Relaxed structures from a DFT study of hexafluorobutadiene adsorbed on fluorinated monoclinic HfO2(-111), with 18.3 F per nm²

They can include metastable forms and reference structures, such as a clean host or a free molecule. Learned potentials proposed many of the starting structures, and made any amorphous part.

A slab (C4F54Hf36O48), relaxed in r2SCAN+rVV10 with the first 48 atoms held:
142
Lattice="11.8704 0 0 -4.9449 11.0328 0 0 0 32" pbc="T T F"
F 9.338 1.95 5.002
F 3.736 5.632 5
F -1.868 9.308 5
F 0.893 5.012 5.549
F 6.496 1.331 5.55
F 7.156 8.689 5.55
F 2.478 2.905 5.79
F 8.741 6.584 5.793
F 3.136 10.257 5.793
F -0.059 2.375 5.91
F 6.208 6.051 5.912
F 0.603 9.726 5.913
F 7.902 3.656 6.112
F 2.297 7.333 6.113
F -3.308 11.009 6.113
F 10.588 0.273 6.436
F 4.982 3.952 6.436
F -0.624 7.63 6.437
O 4.238 0.622 6.831
Hf 9.644 2.478 6.787
O -1.368 4.301 6.831
Hf 4.039 6.155 6.787
O 4.898 7.978 6.832
Hf -1.566 9.832 6.787
Hf 6.326 0.195 7.047
Hf 0.721 3.875 7.045
Hf 6.986 7.552 7.046
Hf 3.796 2.488 7.232
Hf -1.809 6.166 7.234
Hf 4.457 9.844 7.234
F 8.348 0.873 7.5
F 2.743 4.551 7.499
F -2.862 8.229 7.502
Hf 0.484 0.349 7.714
Hf 6.749 4.027 7.713
Hf 1.143 7.705 7.713
F 1.806 2.053 7.871
O 5.873 2.157 7.941
F 8.072 5.729 7.873
O 0.267 5.835 7.941
F 2.467 9.407 7.875
O 6.533 9.512 7.942
O -0.677 2.062 8.205
O 5.588 5.74 8.205
O -0.017 9.419 8.206
O 8.494 3.226 8.455
O 2.889 6.904 8.455
O -2.716 10.583 8.455
O 3.81 2.912 9.18
O -1.793 6.586 9.171
O 4.474 10.273 9.168
O 6.597 0.21 9.479
O 1.002 3.881 9.493
O 7.261 7.554 9.474
O 0.211 0.253 9.815
O 6.475 3.928 9.817
O 0.872 7.601 9.816
Hf 5.498 1.976 10.101
Hf -0.102 5.65 10.094
Hf 6.164 9.325 10.086
O 4.21 0.42 10.279
Hf -0.288 2.313 10.303
O -1.394 4.098 10.272
Hf 5.973 5.989 10.295
O 4.868 7.774 10.251
Hf 0.366 9.667 10.292
O 9.635 1.686 10.54
Hf 8.531 3.472 10.513
O 4.026 5.361 10.539
Hf 2.927 7.15 10.509
O -1.582 9.038 10.523
Hf -2.684 10.822 10.511
Hf 8.346 0.13 10.707
Hf 2.746 3.801 10.737
Hf -2.866 7.487 10.712
O 1.767 1.844 10.995
O 8.028 5.528 10.986
O 2.414 9.211 10.974
O 7.249 1.905 11.335
O -3.971 9.255 11.327
O 1.643 5.576 11.353
O -1.172 6.55 11.634
O 5.09 10.21 11.63
O 4.428 2.859 11.674
O 6.014 6.267 12.343
O 0.384 9.885 12.348
O -0.247 2.57 12.354
O 2.635 0.014 12.605
O 8.9 3.72 12.616
O 3.316 7.434 12.591
O 3.031 10.969 12.837
F 0.159 0.052 12.929
O 2.365 3.602 12.884
F 6.425 3.759 12.91
O -3.238 7.308 12.852
F 0.831 7.401 12.95
Hf 1.49 1.746 13.091
Hf 7.753 5.448 13.08
Hf 2.147 9.118 13.077
F 5.52 1.183 13.295
F -0.136 4.917 13.312
F 6.154 8.584 13.319
Hf 4.466 3.293 13.621
Hf -1.173 6.972 13.579
Hf 5.098 10.632 13.569
Hf 7.55 1.903 13.723
Hf 1.911 5.578 13.719
Hf -3.689 9.27 13.75
O 9.64 1.477 13.919
O 3.995 5.174 13.875
Hf -1.402 3.309 14.048
Hf 4.849 6.993 14.022
O -1.608 8.842 13.981
Hf -0.746 10.658 14.024
F 3.293 1.769 14.335
F -2.371 5.51 14.38
F 3.903 9.179 14.383
F 0.341 2.12 14.698
F 6.579 5.77 14.683
F 1.004 9.501 14.689
F 5.93 2.787 14.945
F 8.377 3.35 14.928
F 2.707 7.048 14.889
F -2.918 10.763 14.905
F 0.114 6.592 15.037
F 6.424 10.233 15.015
F 7.448 0.727 15.219
F 1.638 4.478 15.222
F 8.006 8.117 15.241
F 4.491 0.129 15.833
F -1.083 3.827 15.834
F 5.159 7.48 15.818
F 3.921 3.727 16.086
F 2.299 1.822 16.999
C 4.272 3.03 17.236
C 3.39 2.122 17.647
C 5.54 3.364 17.801
F 6.39 1.197 17.903
F 5.781 4.672 18.018
C 6.494 2.481 18.107
F 3.54 1.415 18.731
F 7.621 2.808 18.68

A slab (C4F54Hf36O48), relaxed in r2SCAN+rVV10 with the first 48 atoms held:
142
Lattice="11.8704 0 0 -4.9449 11.0328 0 0 0 32" pbc="T T F"
F 9.338 1.95 5.002
F 3.736 5.632 5
F -1.868 9.308 5
F 0.893 5.012 5.549
F 6.496 1.331 5.55
F 7.156 8.689 5.55
F 2.478 2.905 5.79
F 8.741 6.584 5.793
F 3.136 10.257 5.793
F -0.059 2.375 5.91
F 6.208 6.051 5.912
F 0.603 9.726 5.913
F 7.902 3.656 6.112
F 2.297 7.333 6.113
F -3.308 11.009 6.113
F 10.588 0.273 6.436
F 4.982 3.952 6.436
F -0.624 7.63 6.437
O 4.238 0.622 6.831
Hf 9.644 2.478 6.787
O -1.368 4.301 6.831
Hf 4.039 6.155 6.787
O 4.898 7.978 6.832
Hf -1.566 9.832 6.787
Hf 6.326 0.195 7.047
Hf 0.721 3.875 7.045
Hf 6.986 7.552 7.046
Hf 3.796 2.488 7.232
Hf -1.809 6.166 7.234
Hf 4.457 9.844 7.234
F 8.348 0.873 7.5
F 2.743 4.551 7.499
F -2.862 8.229 7.502
Hf 0.484 0.349 7.714
Hf 6.749 4.027 7.713
Hf 1.143 7.705 7.713
F 1.806 2.053 7.871
O 5.873 2.157 7.941
F 8.072 5.729 7.873
O 0.267 5.835 7.941
F 2.467 9.407 7.875
O 6.533 9.512 7.942
O -0.677 2.062 8.205
O 5.588 5.74 8.205
O -0.017 9.419 8.206
O 8.494 3.226 8.455
O 2.889 6.904 8.455
O -2.716 10.583 8.455
O 3.812 2.912 9.178
O -1.794 6.588 9.17
O 4.473 10.272 9.169
O 6.599 0.208 9.481
O 1.001 3.882 9.489
O 7.261 7.556 9.475
O 0.211 0.252 9.815
O 6.475 3.928 9.817
O 0.872 7.602 9.815
Hf 5.5 1.975 10.1
Hf -0.102 5.65 10.091
Hf 6.164 9.327 10.087
O 4.21 0.42 10.273
Hf -0.29 2.312 10.3
O -1.394 4.097 10.27
Hf 5.972 5.989 10.296
O 4.868 7.775 10.256
Hf 0.367 9.667 10.294
O 9.634 1.686 10.539
Hf 8.53 3.471 10.514
O 4.026 5.361 10.539
Hf 2.927 7.151 10.509
O -1.581 9.039 10.527
Hf -2.682 10.824 10.511
Hf 8.345 0.131 10.712
Hf 2.746 3.802 10.731
Hf -2.867 7.486 10.712
O 1.762 1.847 10.989
O 8.026 5.529 10.985
O 2.417 9.209 10.98
O 7.247 1.904 11.336
O 1.642 5.577 11.349
O -3.969 9.257 11.33
O -1.175 6.548 11.631
O 5.091 10.213 11.634
O 4.428 2.857 11.671
O 6.009 6.258 12.346
O 0.389 9.895 12.349
O -0.252 2.562 12.355
O 2.647 0.034 12.601
O 8.909 3.726 12.61
O 3.312 7.419 12.596
O 3.029 10.97 12.845
F 0.166 0.049 12.934
O 2.367 3.606 12.87
F 6.427 3.753 12.91
O -3.241 7.302 12.852
F 0.828 7.406 12.937
Hf 1.493 1.75 13.086
Hf 7.751 5.442 13.081
Hf 2.147 9.117 13.081
F 5.506 1.19 13.308
F -0.134 4.914 13.299
F 6.152 8.579 13.32
Hf 4.46 3.285 13.62
Hf -1.17 6.964 13.574
Hf 5.101 10.634 13.572
Hf 7.538 1.9 13.747
Hf 1.914 5.584 13.71
Hf -3.691 9.259 13.75
O 9.632 1.475 13.935
O 3.999 5.163 13.907
Hf -1.405 3.307 14.038
Hf 4.849 6.985 14.029
O -1.607 8.835 13.966
Hf -0.751 10.653 14.027
F 3.269 1.791 14.366
F -2.368 5.509 14.381
F 3.906 9.177 14.38
F 0.342 2.104 14.699
F 6.585 5.78 14.686
F 0.998 9.489 14.689
F 8.372 3.361 14.92
F 2.707 7.048 14.892
F -2.903 10.745 14.897
F 5.914 2.811 14.953
F 0.133 6.58 15.02
F 6.428 10.231 15.017
F 7.421 0.723 15.233
F 1.643 4.458 15.196
F 8.007 8.111 15.243
F 4.492 0.128 15.832
F -1.066 3.829 15.821
F 5.163 7.489 15.82
F 3.931 3.709 16.24
F 1.437 0.882 17.294
C 3.452 2.94 17.29
F 5.587 2.041 17.557
C 2.071 3.101 17.631
C 1.174 2.115 17.652
C 4.34 2.158 17.902
F 1.668 4.335 17.993
F -0.056 2.255 18.061
F 4.036 1.406 18.926

A slab (C4F54Hf36O48), relaxed in r2SCAN+rVV10 with the first 48 atoms held:
142
Lattice="11.8704 0 0 -4.9449 11.0328 0 0 0 32" pbc="T T F"
F 9.338 1.95 5.002
F 3.736 5.632 5
F -1.868 9.308 5
F 0.893 5.012 5.549
F 6.496 1.331 5.55
F 7.156 8.689 5.55
F 2.478 2.905 5.79
F 8.741 6.584 5.793
F 3.136 10.257 5.793
F -0.059 2.375 5.91
F 6.208 6.051 5.912
F 0.603 9.726 5.913
F 7.902 3.656 6.112
F 2.297 7.333 6.113
F -3.308 11.009 6.113
F 10.588 0.273 6.436
F 4.982 3.952 6.436
F -0.624 7.63 6.437
O 4.238 0.622 6.831
Hf 9.644 2.478 6.787
O -1.368 4.301 6.831
Hf 4.039 6.155 6.787
O 4.898 7.978 6.832
Hf -1.566 9.832 6.787
Hf 6.326 0.195 7.047
Hf 0.721 3.875 7.045
Hf 6.986 7.552 7.046
Hf 3.796 2.488 7.232
Hf -1.809 6.166 7.234
Hf 4.457 9.844 7.234
F 8.348 0.873 7.5
F 2.743 4.551 7.499
F -2.862 8.229 7.502
Hf 0.484 0.349 7.714
Hf 6.749 4.027 7.713
Hf 1.143 7.705 7.713
F 1.806 2.053 7.871
O 5.873 2.157 7.941
F 8.072 5.729 7.873
O 0.267 5.835 7.941
F 2.467 9.407 7.875
O 6.533 9.512 7.942
O -0.677 2.062 8.205
O 5.588 5.74 8.205
O -0.017 9.419 8.206
O 8.494 3.226 8.455
O 2.889 6.904 8.455
O -2.716 10.583 8.455
O 3.81 2.912 9.18
O -1.793 6.586 9.171
O 4.474 10.273 9.167
O 6.597 0.21 9.479
O 1.002 3.881 9.493
O 7.261 7.554 9.474
O 0.211 0.253 9.815
O 6.475 3.928 9.817
O 0.871 7.601 9.816
Hf 5.498 1.976 10.101
Hf -0.101 5.65 10.094
Hf 6.164 9.325 10.086
O 4.21 0.42 10.279
Hf -0.288 2.313 10.303
O -1.394 4.098 10.272
Hf 5.973 5.989 10.295
O 4.868 7.774 10.25
Hf 0.366 9.667 10.292
O 9.635 1.686 10.54
Hf 8.531 3.472 10.513
O 4.026 5.361 10.539
Hf 2.927 7.15 10.509
O -1.582 9.038 10.523
Hf -2.683 10.822 10.511
Hf 8.346 0.13 10.707
Hf 2.746 3.801 10.737
Hf -2.866 7.487 10.712
O 1.767 1.844 10.995
O 8.028 5.528 10.986
O 2.414 9.211 10.974
O 7.249 1.905 11.335
O -3.971 9.255 11.327
O 1.643 5.576 11.353
O -1.172 6.55 11.634
O 5.09 10.21 11.63
O 4.428 2.859 11.673
O 6.014 6.267 12.343
O 0.384 9.885 12.348
O -0.247 2.569 12.354
O 2.635 0.015 12.605
O 8.9 3.72 12.616
O 3.317 7.434 12.59
O 3.031 10.969 12.837
F 0.16 0.052 12.929
O 2.365 3.602 12.884
F 6.425 3.759 12.909
O -3.238 7.308 12.852
F 0.832 7.401 12.949
Hf 1.49 1.746 13.091
Hf 7.753 5.448 13.08
Hf 2.147 9.118 13.077
F 5.52 1.183 13.295
F -0.136 4.917 13.311
F 6.154 8.584 13.319
Hf 4.467 3.293 13.621
Hf -1.173 6.971 13.579
Hf 5.099 10.632 13.569
Hf 7.55 1.903 13.723
Hf 1.911 5.578 13.72
Hf -3.688 9.27 13.75
O 9.641 1.477 13.919
O 3.996 5.174 13.875
Hf -1.402 3.308 14.048
Hf 4.849 6.993 14.022
O -1.607 8.842 13.981
Hf -0.746 10.658 14.024
F 3.293 1.769 14.335
F -2.371 5.51 14.379
F 3.903 9.179 14.383
F 0.342 2.119 14.698
F 6.579 5.77 14.683
F 1.004 9.5 14.689
F 5.931 2.787 14.944
F 8.377 3.35 14.928
F 2.708 7.047 14.89
F -2.917 10.763 14.906
F 0.116 6.591 15.036
F 6.424 10.233 15.015
F 7.448 0.727 15.219
F 1.64 4.476 15.222
F 8.006 8.117 15.241
F 4.492 0.13 15.833
F -1.082 3.828 15.834
F 5.159 7.481 15.818
F 3.925 3.728 16.088
F 2.306 1.823 17.007
C 4.281 3.03 17.236
C 3.399 2.123 17.651
C 5.552 3.362 17.795
F 6.398 1.193 17.902
F 5.798 4.67 18.005
C 6.505 2.478 18.101
F 3.553 1.416 18.735
F 7.635 2.804 18.668

A slab (C4F54Hf36O48), relaxed in r2SCAN+rVV10 with the first 48 atoms held:
142
Lattice="11.8704 0 0 -4.9449 11.0328 0 0 0 32" pbc="T T F"
F 9.338 1.95 5.002
F 3.736 5.632 5
F -1.868 9.308 5
F 0.893 5.012 5.549
F 6.496 1.331 5.55
F 7.156 8.689 5.55
F 2.478 2.905 5.79
F 8.741 6.584 5.793
F 3.136 10.257 5.793
F -0.059 2.375 5.91
F 6.208 6.051 5.912
F 0.603 9.726 5.913
F 7.902 3.656 6.112
F 2.297 7.333 6.113
F -3.308 11.009 6.113
F 10.588 0.273 6.436
F 4.982 3.952 6.436
F -0.624 7.63 6.437
O 4.238 0.622 6.831
Hf 9.644 2.478 6.787
O -1.368 4.301 6.831
Hf 4.039 6.155 6.787
O 4.898 7.978 6.832
Hf -1.566 9.832 6.787
Hf 6.326 0.195 7.047
Hf 0.721 3.875 7.045
Hf 6.986 7.552 7.046
Hf 3.796 2.488 7.232
Hf -1.809 6.166 7.234
Hf 4.457 9.844 7.234
F 8.348 0.873 7.5
F 2.743 4.551 7.499
F -2.862 8.229 7.502
Hf 0.484 0.349 7.714
Hf 6.749 4.027 7.713
Hf 1.143 7.705 7.713
F 1.806 2.053 7.871
O 5.873 2.157 7.941
F 8.072 5.729 7.873
O 0.267 5.835 7.941
F 2.467 9.407 7.875
O 6.533 9.512 7.942
O -0.677 2.062 8.205
O 5.588 5.74 8.205
O -0.017 9.419 8.206
O 8.494 3.226 8.455
O 2.889 6.904 8.455
O -2.716 10.583 8.455
O 3.808 2.913 9.173
O -1.792 6.592 9.17
O 4.474 10.263 9.175
O 6.604 0.21 9.489
O 0.997 3.883 9.487
O 7.264 7.554 9.48
O 0.21 0.25 9.817
O 6.48 3.926 9.816
O 0.87 7.607 9.816
Hf 5.484 1.983 10.106
Hf -0.095 5.651 10.089
Hf 6.171 9.324 10.094
O 4.205 0.421 10.264
Hf -0.291 2.313 10.297
O -1.399 4.1 10.262
Hf 5.969 5.986 10.293
O 4.876 7.774 10.272
Hf 0.371 9.674 10.305
O 9.624 1.682 10.535
Hf 8.535 3.474 10.498
O 4.02 5.368 10.518
Hf 2.923 7.152 10.514
O -1.571 9.038 10.549
Hf -2.68 10.824 10.518
Hf 8.351 0.112 10.709
Hf 2.751 3.811 10.732
Hf -2.862 7.482 10.714
O 1.759 1.852 10.983
O 8.027 5.523 10.99
O 2.416 9.207 10.988
O 1.639 5.588 11.344
O -3.959 9.252 11.332
O 7.24 1.902 11.355
O -1.178 6.53 11.635
O 4.442 2.885 11.653
O 5.102 10.208 11.651
O -0.272 2.575 12.343
O 5.982 6.179 12.349
O 0.429 9.979 12.358
O 2.639 0.049 12.61
O 8.879 3.692 12.607
O 3.31 7.42 12.593
O 3.056 10.958 12.85
F 0.171 0.062 12.919
O 2.344 3.626 12.864
O -3.244 7.282 12.851
F 0.805 7.433 12.924
Hf 1.477 1.763 13.07
F 6.42 3.69 13.107
Hf 7.733 5.428 13.084
Hf 2.148 9.113 13.103
F -0.127 4.897 13.316
F 6.172 8.532 13.29
F 5.473 1.314 13.399
Hf 7.601 1.898 13.602
Hf -1.181 6.959 13.571
Hf 5.138 10.618 13.595
Hf 4.385 3.304 13.652
Hf 1.893 5.603 13.753
Hf -3.663 9.248 13.754
O 9.65 1.465 13.915
O -1.567 8.842 13.907
O 3.955 5.202 13.952
Hf 4.844 6.991 14.036
Hf -1.413 3.311 14.05
Hf -0.741 10.686 14.054
F 3.184 1.806 14.387
F -2.364 5.471 14.365
F 3.931 9.168 14.373
F 0.32 2.124 14.684
F 6.609 5.858 14.692
F 0.996 9.492 14.702
F 8.327 3.319 14.906
F 2.648 7.132 14.875
F -2.846 10.697 14.932
F 0.148 6.549 15.009
F 6.553 10.135 14.959
F 7.217 0.867 15.144
F 1.737 4.452 15.247
F 8.114 8.07 15.238
F 5.402 3.078 15.268
F 4.509 0.146 15.849
F -1.083 3.823 15.838
F 5.119 7.486 15.836
F 4.543 10.99 16.385
F 0.085 0.765 17.125
C 9.634 0.993 17.272
C 10.881 1.313 17.628
C 8.435 1.652 17.719
F 2.124 10.803 17.762
C 7.252 1.059 17.893
F 8.516 2.981 17.914
F 6.149 1.701 18.161
F -0.717 2.236 18.508
